Relaxed crystal structures

Sc3OsCu2 (P-3m1), relaxed in r2SCAN:
{"group": "P-3m1", "cell": {"a": 4.556, "c": 11.177}, "sites": [["Sc", "2c", 0, 0, 0.2457], ["Sc", "2d", "1/3", "2/3", 0.0826], ["Sc", "2d", "1/3", "2/3", 0.5879], ["Os", "2d", "1/3", "2/3", 0.832], ["Cu", "1a", 0, 0, 0], ["Cu", "1b", 0, 0, 0.5], ["Cu", "2d", "1/3", "2/3", 0.3296]]}

AuGa (Pm-3m), relaxed in r2SCAN:
{"group": "Pm-3m", "cell": {"a": 3.268}, "sites": [["Au", "1a", 0, 0, 0], ["Ga", "1b", 0.5, 0.5, 0.5]]}

MgAu3Ga2 (P-3m1), relaxed in r2SCAN:
{"group": "P-3m1", "cell": {"a": 4.642, "c": 11.046}, "sites": [["Ga", "1a", 0, 0, 0], ["Ga", "1b", 0, 0, 0.5], ["Ga", "2d", "1/3", "2/3", 0.1717], ["Au", "2c", 0, 0, 0.2479], ["Au", "2d", "1/3", "2/3", 0.4181], ["Au", "2d", "1/3", "2/3", 0.9213], ["Mg", "2d", "1/3", "2/3", 0.6685]]}
